Relaxed surfaces of Pd6AuZn (Fm-3m)

Miller indices refer to the conventional cell with roughly a = 7.8 Å. A slab's termination, or an adsorbate's site, needn't be the most stable one. Unless it was free, the lattice is the bulk crystal's, which may come from another functional.

A (111) slab (3 Au, 18 Pd and 3 Zn atoms), relaxed in r2SCAN with the first 8 atoms held:
24
Lattice="5.5395 0 0 -2.7698 4.7974 0 0 0 25.5875" pbc="T T F"
Zn 0 0 11.663
Pd 2.77 0 11.663
Pd -1.385 2.399 11.663
Pd 1.385 2.399 11.663
Pd 0 1.599 13.924
Au 2.77 1.599 13.924
Pd -1.385 3.998 13.924
Pd 1.385 3.998 13.924
Pd 0 1.595 7.109
Pd -1.388 4 7.109
Pd 1.388 4 7.109
Zn 2.77 1.599 7.248
Pd 1.38 0.797 9.4
Pd 4.159 0.797 9.4
Au 0 3.198 9.383
Pd 2.77 3.204 9.4
Pd 1.38 0.797 16.187
Pd 4.159 0.797 16.187
Zn 0 3.198 16.22
Pd 2.77 3.203 16.187
Pd -1.369 2.408 18.408
Pd 1.369 2.408 18.408
Pd 0 4.779 18.408
Au 0 0 18.529

A (100) slab (3 Au, 18 Pd and 3 Zn atoms), relaxed in r2SCAN with the first 8 atoms held:
24
Lattice="5.5395 0 0 0 5.5395 0 0 0 24.0726" pbc="T T F"
Pd 1.385 1.385 11.057
Pd 4.155 1.385 11.057
Pd 1.385 4.155 11.057
Pd 4.155 4.155 11.057
Zn 0 0 13.016
Pd 2.77 0 13.016
Pd 0 2.77 13.016
Au 2.77 2.77 13.016
Pd 1.418 1.418 7.186
Pd 4.122 1.418 7.186
Pd 1.418 4.122 7.186
Pd 4.122 4.122 7.186
Au 0 0 9.087
Pd 2.77 0 9.108
Pd 0 2.77 9.108
Zn 2.77 2.77 9.076
Pd 1.37 1.37 14.977
Pd 4.169 1.37 14.977
Pd 1.37 4.169 14.977
Pd 4.169 4.169 14.977
Zn 2.77 2.77 16.728
Pd 2.77 0 16.938
Pd 0 2.77 16.938
Au 0 0 17.022

A (221) slab (8 Au, 48 Pd and 8 Zn atoms), relaxed in r2SCAN with the first 24 atoms held:
64
Lattice="5.5395 0 0 0 16.6185 0 0 0 24.0726" pbc="T T F"
Pd 0 6.463 10.404
Au 2.77 6.463 10.404
Zn 0 14.772 10.404
Pd 2.77 14.772 10.404
Pd 1.385 0.462 11.057
Pd 4.155 0.462 11.057
Pd 1.385 8.771 11.057
Pd 4.155 8.771 11.057
Pd 0 2.77 11.71
Zn 2.77 2.77 11.71
Au 0 11.079 11.71
Pd 2.77 11.079 11.71
Pd 1.385 5.078 12.363
Pd 4.155 5.078 12.363
Pd 1.385 13.387 12.363
Pd 4.155 13.387 12.363
Zn 0 7.386 13.016
Pd 2.77 7.386 13.016
Pd 0 15.695 13.016
Au 2.77 15.695 13.016
Pd 1.385 1.385 13.668
Pd 4.155 1.385 13.668
Pd 1.385 9.694 13.668
Pd 4.155 9.694 13.668
Pd 1.373 3.451 7.232
Pd 4.167 3.451 7.232
Pd 1.405 11.49 7.296
Pd 4.135 11.49 7.296
Au 2.77 13.853 7.717
Pd 2.77 5.658 7.795
Zn 0 5.58 7.921
Pd 0 13.845 7.863
Pd 1.382 7.875 8.406
Pd 4.157 7.875 8.406
Pd 1.371 16.098 8.473
Pd 4.168 16.098 8.473
Au 0 1.803 8.99
Pd 2.77 1.808 9.054
Pd 0 10.087 9.083
Zn 2.77 10.12 9.088
Pd 1.396 4.122 9.795
Pd 4.144 4.122 9.795
Pd 1.391 12.457 9.78
Pd 4.149 12.457 9.78
Au 0 3.701 14.32
Pd 2.77 3.677 14.263
Zn 2.77 11.995 14.3
Pd 0 12.053 14.311
Pd 1.389 6.028 15.035
Pd 4.151 6.028 15.035
Pd 1.366 14.417 15.048
Pd 4.174 14.417 15.048
Zn 0 0.045 15.544
Pd 0 8.289 15.587
Pd 2.77 0.03 15.672
Au 2.77 8.289 15.718
Pd 1.391 10.595 16.224
Pd 4.149 10.595 16.224
Pd 1.379 2.259 16.293
Pd 4.161 2.259 16.293
Zn 2.77 4.482 16.661
Pd 2.77 12.856 16.719
Pd 0 4.557 16.883
Au 0 12.89 16.917

A (211) slab (7 Au, 42 Pd and 7 Zn atoms), relaxed in r2SCAN with the first 24 atoms held:
56
Lattice="5.5395 0 0 0 13.569 0 0 0 24.6743" pbc="T T F"
Pd 1.385 0 10.338
Pd 4.155 0 10.338
Pd 1.385 6.784 10.338
Pd 4.155 6.784 10.338
Au 0 4.523 11.138
Pd 2.77 4.523 11.138
Zn 0 11.307 11.138
Pd 2.77 11.307 11.138
Pd 1.385 2.261 11.937
Pd 4.155 2.261 11.937
Pd 1.385 9.046 11.937
Pd 4.155 9.046 11.937
Pd 0 0 12.737
Au 2.77 0 12.737
Pd 0 6.784 12.737
Zn 2.77 6.784 12.737
Pd 1.385 4.523 13.536
Pd 4.155 4.523 13.536
Pd 1.385 11.307 13.536
Pd 4.155 11.307 13.536
Zn 0 2.261 14.336
Pd 2.77 2.261 14.336
Au 0 9.046 14.336
Pd 2.77 9.046 14.336
Pd 1.358 8.894 7.229
Pd 4.181 8.894 7.229
Pd 1.426 2.25 7.329
Pd 4.114 2.25 7.329
Pd 2.77 6.727 7.926
Au 0 13.531 7.872
Zn 0 6.79 8.043
Pd 2.77 13.56 7.972
Pd 1.381 4.556 8.668
Pd 4.159 4.556 8.668
Pd 1.374 11.307 8.697
Pd 4.166 11.307 8.697
Pd 0 2.277 9.586
Zn 2.77 2.269 9.576
Pd 0 9.092 9.585
Au 2.77 9.057 9.555
Pd 1.404 6.765 15.094
Pd 4.135 6.765 15.094
Pd 1.379 13.551 15.113
Pd 4.16 13.551 15.113
Zn 2.77 11.327 15.932
Pd 0 4.546 16.025
Pd 0 11.329 16.017
Au 2.77 4.518 16.061
Pd 1.361 2.248 16.663
Pd 4.179 2.248 16.663
Pd 1.398 9.125 16.737
Pd 4.141 9.125 16.737
Zn 0 6.951 17.233
Pd 2.77 13.465 17.435
Au 0 0.017 17.545
Pd 2.77 6.885 17.456

A (221) slab (8 Au, 48 Pd and 8 Zn atoms), relaxed in r2SCAN with the first 28 atoms held:
64
Lattice="5.5395 0 0 0 16.6185 0 0 0 24.7254" pbc="T T F"
Zn 0 5.54 10.404
Pd 2.77 5.54 10.404
Pd 0 13.849 10.404
Au 2.77 13.849 10.404
Pd 1.385 7.848 11.057
Pd 4.155 7.848 11.057
Pd 1.385 16.157 11.057
Pd 4.155 16.157 11.057
Au 0 1.847 11.71
Pd 2.77 1.847 11.71
Pd 0 10.156 11.71
Zn 2.77 10.156 11.71
Pd 1.385 4.155 12.363
Pd 4.155 4.155 12.363
Pd 1.385 12.464 12.363
Pd 4.155 12.464 12.363
Pd 0 6.463 13.016
Au 2.77 6.463 13.016
Zn 0 14.772 13.016
Pd 2.77 14.772 13.016
Pd 1.385 0.462 13.668
Pd 4.155 0.462 13.668
Pd 1.385 8.771 13.668
Pd 4.155 8.771 13.668
Pd 0 2.77 14.321
Zn 2.77 2.77 14.321
Au 0 11.079 14.321
Pd 2.77 11.079 14.321
Pd 1.405 2.278 7.298
Pd 4.135 2.278 7.298
Au 2.77 4.645 7.724
Pd 2.77 12.976 7.843
Pd 0 4.638 7.873
Zn 0 13.039 8.025
Pd 1.393 15.272 8.404
Pd 4.147 15.272 8.404
Pd 1.37 6.901 8.485
Pd 4.17 6.901 8.485
Au 0 9.23 9.005
Pd 0 0.864 9.084
Zn 2.77 0.899 9.087
Pd 2.77 9.224 9.129
Pd 1.383 11.5 9.685
Pd 4.156 11.5 9.685
Pd 1.391 3.23 9.781
Pd 4.148 3.23 9.781
Pd 1.375 13.409 14.93
Pd 4.165 13.409 14.93
Pd 1.364 5.172 15.036
Pd 4.175 5.172 15.036
Zn 0 7.43 15.544
Pd 2.77 7.404 15.669
Pd 0 15.705 15.664
Au 2.77 15.713 15.732
Pd 1.392 1.391 16.253
Pd 4.148 1.391 16.253
Pd 1.389 9.641 16.296
Pd 4.15 9.641 16.296
Pd 2.77 3.648 16.74
Zn 2.77 11.946 16.805
Au 0 3.685 16.923
Pd 0 11.86 16.931
Pd 1.397 14.07 17.497
Pd 4.142 14.07 17.497

A (311) slab (5 Au, 30 Pd and 5 Zn atoms), relaxed in r2SCAN with the first 16 atoms held:
40
Lattice="5.5395 0 0 -2.7698 9.1862 0 0 0 24.9092" pbc="T T F"
Pd 0 0.835 10.683
Au 2.77 0.835 10.683
Pd -1.385 5.428 10.683
Pd 1.385 5.428 10.683
Zn 0 3.34 11.864
Pd 2.77 3.34 11.864
Pd -1.385 7.934 11.864
Pd 1.385 7.934 11.864
Pd 1.385 1.253 13.045
Pd 4.155 1.253 13.045
Pd 0 5.846 13.045
Au 2.77 5.846 13.045
Pd 1.385 3.758 14.226
Pd 4.155 3.758 14.226
Zn 0 8.351 14.226
Pd 2.77 8.351 14.226
Pd 0 2.486 7.196
Pd -1.437 7.127 7.32
Pd 1.437 7.127 7.32
Zn 2.77 2.434 7.425
Pd 2.77 4.928 8.22
Au 0 4.989 8.209
Pd 1.374 0.404 8.277
Pd 4.165 0.404 8.277
Pd 1.366 2.938 9.536
Pd 4.174 2.938 9.536
Pd 0 7.515 9.544
Zn 2.77 7.505 9.546
Pd 2.77 1.647 15.375
Au 0 1.668 15.399
Pd -1.376 6.279 15.393
Pd 1.376 6.279 15.393
Pd 0 4.245 16.641
Zn 2.77 4.193 16.583
Pd -1.377 8.778 16.614
Pd 1.377 8.778 16.614
Pd 1.412 2.196 17.668
Pd 4.128 2.196 17.668
Pd 2.77 6.551 17.694
Au 0 6.706 17.787

A (511) slab (7 Au, 42 Pd and 7 Zn atoms), relaxed in r2SCAN with the first 24 atoms held:
56
Lattice="5.5395 0 0 -2.7698 14.3921 0 0 0 24.0798" pbc="T T F"
Pd 1.385 4.531 10.155
Pd 4.155 4.531 10.155
Zn 0 11.727 10.155
Pd 2.77 11.727 10.155
Au 0 0 10.909
Pd 2.77 0 10.909
Pd -1.385 7.196 10.909
Pd 1.385 7.196 10.909
Pd 0 2.665 11.663
Zn 2.77 2.665 11.663
Pd -1.385 9.861 11.663
Pd 1.385 9.861 11.663
Au 0 5.33 12.417
Pd 2.77 5.33 12.417
Pd -1.385 12.526 12.417
Pd 1.385 12.526 12.417
Pd 1.385 0.8 13.171
Pd 4.155 0.8 13.171
Pd 0 7.996 13.171
Zn 2.77 7.996 13.171
Pd 1.385 3.465 13.924
Pd 4.155 3.465 13.924
Au 0 10.661 13.924
Pd 2.77 10.661 13.924
Pd 2.77 1.081 7.223
Pd -1.354 8.176 7.261
Pd 1.354 8.176 7.261
Zn 0 1.073 7.438
Au 2.77 3.736 7.823
Pd 0 3.729 7.891
Pd -1.353 10.93 7.964
Pd 1.353 10.93 7.964
Pd 2.77 6.322 8.601
Pd -1.373 13.547 8.593
Pd 1.373 13.547 8.593
Zn 0 6.365 8.651
Pd 1.401 1.883 9.442
Pd 4.139 1.883 9.442
Au 2.77 9.049 9.416
Pd 0 9.064 9.445
Pd 1.406 6.169 14.638
Pd 4.134 6.169 14.638
Pd 0 13.339 14.623
Zn 2.77 13.322 14.643
Pd 0 1.715 15.523
Pd -1.395 8.81 15.466
Pd 1.395 8.81 15.466
Au 2.77 1.675 15.551
Zn 0 4.332 15.999
Pd -1.415 11.497 16.138
Pd 1.415 11.497 16.138
Pd 2.77 4.321 16.184
Pd -1.432 14.079 16.761
Pd 1.432 14.079 16.761
Pd 0 6.761 16.867
Au 2.77 6.935 16.957

A (331) slab (6 Au, 36 Pd and 6 Zn atoms), relaxed in r2SCAN with the first 16 atoms held:
48
Lattice="5.5395 0 0 2.7698 12.0731 0 0 0 24.1649" pbc="T T F"
Pd 2.77 5.083 10.735
Zn 5.54 5.083 10.735
Pd 4.155 11.12 10.735
Pd 6.924 11.12 10.735
Pd 2.77 1.271 11.633
Au 5.54 1.271 11.633
Pd 4.155 7.307 11.633
Pd 6.924 7.307 11.633
Pd 1.385 3.495 12.532
Pd 4.155 3.495 12.532
Zn 2.77 9.531 12.532
Pd 5.54 9.531 12.532
Au 2.77 5.719 13.43
Pd 5.54 5.719 13.43
Pd 4.155 11.755 13.43
Pd 6.924 11.755 13.43
Pd 5.54 8.305 7.189
Pd 1.405 2.151 7.289
Pd 4.134 2.151 7.289
Zn 2.77 8.359 7.409
Au 2.77 4.459 7.95
Pd 4.161 10.525 8.003
Pd 6.918 10.525 8.003
Pd 5.54 4.45 8.097
Zn 2.77 0.609 8.928
Pd 5.54 0.573 8.922
Pd 4.148 6.649 8.869
Pd 6.931 6.649 8.869
Au 5.54 8.889 9.83
Pd 1.39 2.861 9.858
Pd 4.15 2.861 9.858
Pd 2.77 8.91 9.885
Zn 2.77 1.902 14.323
Pd 5.54 1.94 14.329
Pd 4.145 7.976 14.296
Pd 6.934 7.976 14.296
Pd 1.363 4.186 15.289
Pd 4.176 4.186 15.289
Pd 2.77 10.186 15.261
Au 5.54 10.187 15.329
Zn 5.54 6.376 16.023
Pd 1.39 0.339 16.095
Pd 4.149 0.339 16.095
Pd 2.77 6.293 16.135
Pd 2.77 2.516 16.843
Pd 4.167 8.411 16.937
Pd 6.912 8.411 16.937
Au 5.54 2.529 17.034
